Relaxed structures: I4/mmm Pt2Si(100) on Cmcm LaRh(010)

2 cells of Pt2Si(100) on 3 of LaRh(010), with [010] along [100]; the film is strained by +3.2% and +0.7% in the plane and −2.3% along its normal. The learned potential PET-MAD placed the film on the substrate, for up to three pairs of terminations. DFT then relaxed up to 6 Å on each side of the interface, with the rest of the substrate held and the rest of the film rigid, and the same atoms of each slab alone.

The interface (12 La, 24 Pt, 12 Rh and 12 Si atoms), relaxed in r2SCAN+rVV10:
60
Lattice="3.966 0 0 0 12.2935 0 0 0 33.6" pbc="T T F"
La 1.978 1.028 6.635
La 1.978 5.126 6.635
La 1.978 9.224 6.635
Rh 3.954 3.072 7.208
Rh 3.954 7.17 7.208
Rh 3.954 11.267 7.208
Rh 3.966 1.025 9.214
Rh 3.966 5.122 9.214
Rh 3.966 9.22 9.214
La 1.978 3.076 9.737
La 1.978 7.174 9.737
La 1.978 11.272 9.737
La 0.021 9.147 12.088
La 0.016 1.142 12.184
La 3.92 5.072 12.491
Rh 2.009 11.312 12.588
Rh 1.967 7.05 12.894
Rh 1.927 3.206 13.121
Rh 2.088 9.277 14.546
Rh 2.058 1.011 14.663
La 0.119 11.218 15.061
Rh 1.643 5.129 15.221
La 0.089 7.537 15.43
La 0.119 2.53 15.866
Si 0.255 5.236 17.429
Pt 2.145 9.598 17.394
Pt 2.153 0.176 17.456
Pt 2.229 6.656 17.538
Pt 2.232 3.921 17.645
Si 0.169 11.12 17.987
Si 2.171 2.041 19.186
Pt 0.182 0.674 19.457
Pt 0.205 3.571 19.462
Pt 0.201 6.541 19.499
Si 2.17 8.075 19.459
Pt 0.182 9.423 19.54
Pt 2.169 0.465 21.34
Si 0.186 11.222 21.3
Pt 2.179 3.461 21.353
Si 0.199 5.014 21.404
Pt 2.177 6.543 21.396
Pt 2.169 9.695 21.399
Pt 0.191 0.43 23.293
Si 2.175 1.963 23.297
Pt 0.19 3.497 23.294
Pt 0.191 6.576 23.293
Si 2.175 8.11 23.297
Pt 0.19 9.643 23.294
Pt 2.173 0.375 25.178
Pt 2.172 3.55 25.177
Pt 2.173 6.522 25.178
Pt 2.172 9.697 25.177
Si 0.19 5.037 25.32
Si 0.19 11.184 25.32
Pt 0.188 0.566 27.059
Si 2.172 1.962 27.1
Pt 0.188 3.356 27.055
Pt 0.188 6.713 27.059
Si 2.172 8.108 27.1
Pt 0.188 9.502 27.055

The strained slab of I4/mmm Pt2Si(100) alone (24 Pt and 12 Si atoms), relaxed in r2SCAN+rVV10:
36
Lattice="3.966 0 0 0 12.2935 0 0 0 23.04" pbc="T T F"
Si 0.193 5.205 6.705
Si 0.193 10.989 6.704
Pt 2.175 3.921 6.836
Pt 2.175 6.68 6.77
Pt 2.175 9.513 6.77
Pt 2.175 12.272 6.836
Si 2.175 1.95 8.357
Pt 0.193 0.459 8.623
Pt 0.192 3.44 8.623
Pt 0.193 6.61 8.705
Si 2.175 8.097 8.723
Pt 0.192 9.583 8.705
Pt 2.175 0.467 10.52
Pt 2.175 3.433 10.52
Si 0.192 4.966 10.554
Pt 2.175 6.5 10.586
Pt 2.175 9.694 10.586
Si 0.192 11.228 10.554
Pt 0.193 0.417 12.481
Si 2.177 1.951 12.485
Pt 0.192 3.484 12.481
Pt 0.193 6.564 12.481
Si 2.177 8.098 12.485
Pt 0.192 9.63 12.481
Pt 2.175 0.362 14.366
Pt 2.174 3.537 14.365
Pt 2.175 6.509 14.366
Pt 2.174 9.684 14.365
Si 0.192 5.025 14.508
Si 0.192 11.171 14.508
Pt 0.19 0.553 16.247
Pt 0.19 3.343 16.243
Pt 0.19 6.7 16.247
Pt 0.19 9.49 16.243
Si 2.174 1.949 16.288
Si 2.174 8.096 16.288
